Relaxed structures: I4/mmm In(110) on Fm-3m NdSb(100)

9 cells of In(110) on 5 of NdSb(100), with [1-1-1] along [01-3]; the film is strained by +1.8% and +0.8% in the plane and −2.2% along its normal. The learned potential PET-MAD placed the film on the substrate, for up to three pairs of terminations. DFT then relaxed up to 6 Å on each side of the interface, with the rest of the substrate held and the rest of the film rigid, and the same atoms of each slab alone.

The interface (In45Nd20Sb20), relaxed in r2SCAN+rVV10:
85
Lattice="4.5158 9.0317 0 -9.0317 4.5158 0 0 0 35.84" pbc="T T F"
Sb -0.003 0.017 7
Sb -4.519 4.532 7
Sb -0.003 4.532 7
Sb -4.519 9.048 7
Sb -0.003 9.048 7
Nd -2.258 2.276 7.155
Nd -6.774 6.792 7.155
Nd -2.258 6.792 7.155
Nd 2.258 6.792 7.155
Nd -2.258 11.307 7.155
Nd 0 0.011 10.314
Sb -2.262 2.27 10.331
Nd -4.516 4.527 10.314
Nd 0 4.527 10.314
Sb -6.778 6.786 10.331
Sb -2.262 6.786 10.331
Sb 2.254 6.786 10.331
Nd -4.516 9.043 10.314
Nd 0 9.043 10.314
Sb -2.262 11.302 10.331
Sb -0.003 0.004 13.521
Nd -2.261 2.257 13.523
Sb -4.519 4.516 13.512
Sb 0 4.515 13.499
Nd -6.775 6.771 13.53
Nd -2.263 6.771 13.502
Nd 2.254 6.782 13.513
Sb -4.521 9.034 13.491
Sb -0.004 9.034 13.496
Nd -2.262 11.296 13.529
Nd -0.025 4.497 16.635
Nd -4.507 9.02 16.623
Nd 0.012 9.04 16.638
Nd -4.537 4.537 16.673
Sb -2.239 6.787 16.721
Sb -2.252 11.271 16.738
Nd -4.527 13.506 16.693
Sb -2.271 2.262 16.77
Sb 2.239 6.728 16.753
Sb -6.794 6.781 16.782
In -7.01 4.544 19.45
In -2.648 5.804 19.544
In 1.895 7.911 19.545
In -4.179 10.678 19.534
In -0.839 1.602 19.564
In -4.166 2.911 19.556
In -5.416 7.64 19.613
In -1.145 9.063 19.723
In 0.384 4.569 19.894
In -4.912 5.244 21.848
In -1.883 3.718 21.903
In 2.676 5.415 21.85
In -7.728 6.826 21.885
In -0.354 6.863 21.872
In -3.325 8.387 21.913
In 1.133 9.921 21.928
In -1.903 11.365 21.861
In -4.774 12.89 21.852
In -1.069 1.588 24.224
In -4.08 3.093 24.224
In -7.09 4.598 24.224
In 0.436 4.598 24.224
In -2.574 6.103 24.224
In -5.585 7.609 24.224
In 1.941 7.609 24.224
In -1.069 9.114 24.224
In -4.08 10.619 24.224
In -1.823 3.839 26.506
In -4.834 5.344 26.506
In -7.844 6.85 26.506
In -0.318 6.85 26.506
In -3.328 8.355 26.506
In -6.339 9.86 26.506
In 1.187 9.86 26.506
In -1.823 11.365 26.506
In -4.834 12.871 26.506
In -1.071 1.584 28.81
In -4.081 3.09 28.81
In -7.092 4.595 28.81
In 0.434 4.595 28.81
In -2.576 6.1 28.81
In -5.587 7.605 28.81
In 1.94 7.605 28.81
In -1.071 9.111 28.81
In -4.081 10.616 28.81

The strained slab of I4/mmm In(110) alone (In45), relaxed in r2SCAN+rVV10:
45
Lattice="4.5158 9.0317 0 -9.0317 4.5158 0 0 0 22.4" pbc="T T F"
In -1.071 1.602 6.414
In -4.082 3.107 6.414
In -7.092 4.612 6.414
In 0.434 4.612 6.414
In -2.577 6.117 6.414
In -5.587 7.623 6.414
In 1.939 7.623 6.414
In -1.071 9.128 6.414
In -4.082 10.633 6.414
In -1.823 3.86 8.828
In -4.834 5.365 8.828
In -7.844 6.87 8.828
In -0.318 6.87 8.828
In -3.329 8.376 8.828
In -6.339 9.881 8.828
In 1.187 9.881 8.828
In -1.823 11.386 8.828
In -4.834 12.891 8.828
In -1.069 1.602 11.2
In -4.08 3.107 11.2
In -7.09 4.613 11.2
In 0.436 4.613 11.2
In -2.575 6.118 11.2
In -5.585 7.623 11.2
In 1.941 7.623 11.2
In -1.069 9.128 11.2
In -4.08 10.634 11.2
In -1.823 3.853 13.482
In -4.834 5.359 13.482
In -7.844 6.864 13.482
In -0.318 6.864 13.482
In -3.329 8.369 13.482
In -6.339 9.874 13.482
In 1.187 9.874 13.482
In -1.823 11.38 13.482
In -4.834 12.885 13.482
In -1.071 1.599 15.786
In -4.082 3.104 15.786
In -7.092 4.609 15.786
In 0.434 4.609 15.786
In -2.576 6.114 15.786
In -5.587 7.62 15.786
In 1.939 7.62 15.786
In -1.071 9.125 15.786
In -4.082 10.63 15.786
